Relaxed point defects in K3Ta2As4O12Cl (P-3)

Each is one defect in a periodic cell, named by the atoms that it adds and removes. Nearby atoms may have rearranged, and its site needn't be the most stable one. Unless it was free, the lattice is the bulk crystal's, which may come from another functional.

Ge in place of one As atom (As15Cl4GeK12O48Ta8, charge +1), loosely relaxed in r2SCAN:
88
Lattice="10.4764 0 0 5.2382 9.0728 0 0 0 16.245" pbc="T T T"
K 7.824 4.505 0.036
K 13.076 4.583 0.038
K 5.282 9.06 0.048
As 5.233 3.034 1.611
As 10.475 3.021 1.634
As 7.85 7.556 1.618
As 13.11 7.56 1.617
O 4.76 1.513 2.343
O 9.408 7.902 2.344
O 12.025 8.735 2.336
O 10.018 1.51 2.396
O 6.765 3.376 2.389
O 12.015 3.387 2.384
O 4.155 4.192 2.368
O 9.388 4.18 2.372
O 7.386 6.045 2.375
O 12.633 6.064 2.395
O 14.645 7.912 2.386
O 6.789 8.712 2.398
Ta 5.241 0.001 3.533
Ta 2.626 4.543 3.575
Ta 7.849 4.539 3.572
Ta 5.243 9.065 3.584
O 6.298 1.241 4.648
O 11.028 7.538 4.645
O 3.641 0.294 4.653
O 8.877 0.303 4.701
O 1.073 1.235 4.691
O 3.162 2.996 4.685
O 8.398 2.993 4.674
O 6.258 4.838 4.706
O 11.494 4.843 4.685
O 3.685 5.772 4.702
O 8.924 5.774 4.682
O 5.778 7.532 4.712
As 2.64 1.5 5.445
As 7.84 1.513 5.443
As 10.483 6.07 5.439
As 5.239 6.044 5.477
K 10.479 3.025 6.513
K 5.238 2.95 6.729
K 7.919 7.592 6.724
K 13.039 7.598 6.723
Cl 10.443 0.005 8.139
Cl 2.626 4.493 8.133
Cl 7.886 4.561 8.13
Cl 10.483 9.058 8.209
K 5.238 6.046 9.334
K 2.203 1.684 9.642
K 8.225 1.783 9.64
K 10.529 5.606 9.636
As 5.275 2.916 10.675
As 7.926 7.643 10.681
As 12.989 7.582 10.681
O 4.238 4.204 11.397
O 7.345 6.092 11.391
O 14.616 7.847 11.411
O 4.682 1.527 11.535
O 6.764 3.282 11.535
O 12.565 6.105 11.536
O 9.425 7.823 11.546
O 6.86 8.738 11.549
O 12.076 8.788 11.539
O 9.97 1.52 11.611
O 12.039 3.339 11.605
O 9.429 4.216 11.603
Ge 10.481 3.029 12.515
Ta 2.756 4.546 12.525
Ta 7.781 4.637 12.525
Ta 5.18 8.959 12.536
Ta 10.474 9.069 12.666
O 0.955 1.556 13.626
O 8.718 2.943 13.625
O 11.274 4.578 13.625
O 3.658 0.461 13.794
O 6.424 1.139 13.792
O 6.273 4.852 13.8
O 3.67 5.758 13.812
O 10.87 7.47 13.791
O 5.763 7.553 13.82
O 9.002 0.239 13.899
O 3.159 3.141 13.885
O 8.796 5.698 13.883
As 7.985 1.517 14.524
As 2.554 1.629 14.525
As 10.406 5.929 14.521
As 5.235 6.049 14.598
K 10.475 9.069 16.239

Ge in place of one As atom (As15Cl4GeK12O48Ta8, atomic moments summing to 0.8 μB), relaxed in r2SCAN:
88
Lattice="10.4764 0 0 5.2382 9.0728 0 0 0 16.245" pbc="T T T"
As 5.241 3.035 1.59
As 10.476 3.022 1.622
As 7.846 7.554 1.592
As 13.107 7.553 1.591
O 4.765 1.516 2.327
O 9.4 7.904 2.326
O 12.025 8.729 2.317
O 10.008 1.514 2.383
O 6.77 3.377 2.376
O 12.017 3.375 2.377
O 4.162 4.189 2.355
O 9.399 4.185 2.37
O 7.386 6.05 2.367
O 12.635 6.058 2.377
O 14.639 7.909 2.367
O 6.783 8.712 2.372
Ta 5.24 -0.001 3.509
Ta 2.631 4.54 3.556
Ta 7.851 4.542 3.557
Ta 5.239 9.061 3.56
O 3.639 0.292 4.629
O 6.298 1.24 4.625
O 11.028 7.535 4.621
O 8.873 0.299 4.676
O 1.073 1.235 4.66
O 3.166 2.992 4.665
O 8.398 2.99 4.656
O 6.261 4.837 4.698
O 11.493 4.841 4.661
O 3.688 5.768 4.692
O 8.925 5.776 4.668
O 5.776 7.53 4.694
As 2.637 1.496 5.424
As 7.838 1.509 5.424
As 10.487 6.068 5.422
As 5.241 6.045 5.467
K 10.478 3.023 6.533
K 7.921 7.594 6.749
K 13.038 7.596 6.749
K 5.239 2.951 6.757
Cl 10.437 0.047 8.095
Cl 2.599 4.479 8.094
Cl 7.918 4.548 8.096
Cl 10.479 9.071 8.142
K 5.237 6.052 9.423
K 8.189 1.814 9.75
K 10.572 5.608 9.747
K 2.187 1.649 9.751
As 5.193 2.977 10.688
As 7.919 7.547 10.688
As 13.072 7.623 10.689
O 4.214 4.263 11.442
O 7.3 6.057 11.448
O 14.673 7.831 11.446
O 4.618 1.534 11.495
O 6.692 3.292 11.534
O 12.596 6.168 11.537
O 9.456 7.775 11.494
O 6.892 8.686 11.53
O 12.11 8.845 11.492
O 10.098 1.467 11.559
O 12.014 3.48 11.558
O 9.314 4.133 11.556
Ge 10.475 3.026 12.427
Ta 5.236 0 12.601
Ta 2.711 4.617 12.608
Ta 7.741 4.574 12.608
Ta 5.259 8.954 12.608
O 8.966 0.302 13.82
O 3.704 0.375 13.785
O 6.331 1.14 13.785
O 1.105 1.209 13.759
O 8.35 2.974 13.757
O 3.111 3.075 13.812
O 11.503 4.889 13.768
O 8.879 5.688 13.817
O 10.919 7.554 13.778
O 6.26 4.859 13.898
O 3.7 5.764 13.891
O 5.765 7.524 13.888
As 2.645 1.547 14.549
As 7.873 1.472 14.55
As 10.434 6.056 14.549
As 5.239 6.052 14.688
K 0.026 0.034 16.232
K 7.875 4.498 16.231
K 13.054 4.542 16.231
K 10.474 9.071 16.195

Ge in place of one As atom (As35Cl9GeK27O108Ta18, charge -1), loosely relaxed in r2SCAN:
198
Lattice="15.7146 0 0 7.8573 13.6092 0 0 0 16.245" pbc="T T T"
As 5.238 3.027 1.636
As 10.477 3.024 1.637
As 15.714 3.023 1.634
As 7.858 7.56 1.635
As 13.095 7.559 1.633
As 18.332 7.56 1.635
As 10.477 12.101 1.638
As 15.716 12.098 1.643
As 20.957 12.099 1.636
O 4.774 1.519 2.408
O 10.014 1.517 2.411
O 15.248 1.516 2.403
O 6.778 3.376 2.401
O 12.016 3.372 2.403
O 17.253 3.374 2.402
O 4.164 4.184 2.401
O 9.404 4.182 2.401
O 14.642 4.181 2.4
O 7.39 6.054 2.403
O 12.63 6.053 2.401
O 17.862 6.054 2.403
O 9.396 7.912 2.401
O 14.633 7.911 2.405
O 19.871 7.911 2.4
O 6.784 8.719 2.399
O 12.023 8.72 2.397
O 17.26 8.718 2.404
O 10.012 10.592 2.404
O 15.249 10.59 2.409
O 20.488 10.59 2.401
O 17.254 12.45 2.412
O 22.494 12.447 2.404
O 12.014 12.451 2.41
O 9.406 13.26 2.404
O 14.64 13.255 2.408
O 19.881 13.253 2.408
Ta 0.001 0.002 3.584
Ta 5.236 0.004 3.589
Ta 10.482 0.002 3.589
Ta 7.857 4.538 3.582
Ta 13.097 4.535 3.58
Ta 18.332 4.536 3.581
Ta 5.239 9.073 3.579
Ta 10.478 9.073 3.58
Ta 15.715 9.068 3.585
O 3.636 0.308 4.717
O 8.877 0.303 4.713
O 14.112 0.301 4.708
O 1.061 1.24 4.71
O 6.305 1.239 4.71
O 11.545 1.236 4.718
O 3.162 2.999 4.705
O 8.402 2.999 4.705
O 13.64 3 4.708
O 6.254 4.835 4.704
O 11.49 4.835 4.698
O 16.731 4.834 4.709
O 3.684 5.779 4.696
O 8.919 5.778 4.701
O 14.158 5.777 4.702
O 5.783 7.533 4.699
O 11.022 7.532 4.698
O 16.254 7.531 4.711
O 8.873 9.369 4.702
O 14.111 9.374 4.708
O 19.349 9.371 4.703
O 6.301 10.311 4.702
O 11.54 10.311 4.705
O 16.776 10.309 4.709
O 8.4 12.066 4.699
O 13.637 12.072 4.709
O 18.874 12.068 4.71
As 2.614 1.521 5.482
As 7.861 1.516 5.478
As 13.106 1.516 5.482
As 5.238 6.05 5.47
As 10.478 6.048 5.469
As 15.712 6.042 5.477
As 7.859 10.583 5.472
As 13.096 10.585 5.475
As 18.334 10.58 5.475
K 5.242 3.023 6.738
K 10.479 3.023 6.739
K 7.857 7.56 6.733
K 13.097 7.565 6.735
K 18.33 7.562 6.736
K 10.478 12.098 6.735
K 15.716 12.094 6.73
K 20.949 12.095 6.735
K 15.716 3.027 6.836
Cl 7.858 4.535 8.107
Cl 2.696 4.58 8.087
Cl 13.019 4.581 8.087
Cl 10.479 9.075 8.109
Cl 15.714 9.086 8.115
Cl 20.952 9.076 8.11
Cl 7.857 13.521 8.088
Cl 13.108 13.604 8.115
Cl 18.324 13.602 8.115
K 7.859 1.516 9.545
K 10.472 6.044 9.544
K 5.241 6.053 9.546
K 7.864 10.58 9.548
K 13.095 10.587 9.549
K 18.335 10.582 9.55
K 2.608 1.526 9.574
K 13.113 1.515 9.576
K 15.709 6.032 9.575
Ge 15.714 3.026 10.639
As 5.245 3.036 10.783
As 10.476 3.024 10.778
As 7.859 7.558 10.778
As 13.082 7.564 10.784
As 18.333 7.559 10.78
As 10.478 12.095 10.779
As 15.716 12.097 10.784
As 20.957 12.083 10.782
O 9.934 1.533 11.545
O 15.157 1.495 11.531
O 6.812 3.291 11.538
O 12.031 3.298 11.533
O 17.32 3.306 11.53
O 9.46 4.236 11.542
O 14.669 4.274 11.532
O 7.318 6.072 11.541
O 17.791 6.079 11.538
O 9.417 7.836 11.54
O 19.891 7.832 11.543
O 6.838 8.769 11.538
O 12.079 8.792 11.542
O 17.314 8.777 11.544
O 9.937 10.611 11.545
O 15.17 10.612 11.547
O 20.398 10.599 11.542
O 12.041 12.374 11.543
O 17.275 12.367 11.547
O 9.464 13.305 11.533
O 14.702 13.313 11.545
O 19.939 13.3 11.55
O 4.703 1.546 11.551
O 4.257 4.258 11.555
O 12.519 6.096 11.554
O 14.645 7.836 11.551
O 22.51 12.331 11.551
Ta 15.691 0.047 12.623
Ta 13.149 4.534 12.624
Ta 18.303 4.491 12.625
Ta 5.236 0.005 12.668
Ta 10.483 0.001 12.669
Ta 7.86 4.539 12.674
Ta 5.24 9.066 12.675
Ta 10.473 9.071 12.676
Ta 15.713 9.067 12.669
O 3.694 0.351 13.845
O 1.078 1.165 13.836
O 11.556 1.162 13.844
O 13.569 3.02 13.837
O 6.316 4.884 13.848
O 16.784 4.884 13.84
O 8.946 5.694 13.844
O 5.697 7.547 13.844
O 10.943 7.559 13.848
O 16.184 7.558 13.844
O 8.929 9.433 13.845
O 6.313 10.229 13.848
O 8.934 0.347 13.855
O 14.169 0.342 13.87
O 6.321 1.161 13.855
O 3.096 3.023 13.869
O 8.333 3.017 13.852
O 11.562 4.883 13.854
O 3.687 5.689 13.854
O 14.165 5.706 13.871
O 14.169 9.427 13.857
O 19.402 9.421 13.854
O 11.555 10.24 13.855
O 16.788 10.236 13.854
O 8.32 12.104 13.851
O 13.568 12.097 13.852
O 18.799 12.092 13.856
As 2.61 1.51 14.606
As 7.863 1.511 14.614
As 13.102 1.52 14.606
As 5.212 6.031 14.606
As 10.5 6.029 14.605
As 15.719 6.042 14.606
As 7.859 10.611 14.605
As 13.096 10.589 14.615
As 18.331 10.581 14.615
K 5.236 0.005 16.241
K 10.483 0.002 16.241
K 13.087 4.534 16.218
K 18.335 4.543 16.219
K 7.858 4.551 16.231
K 5.252 9.061 16.23
K 10.462 9.064 16.231
K 15.713 9.067 16.24
K 7.865 13.603 16.218
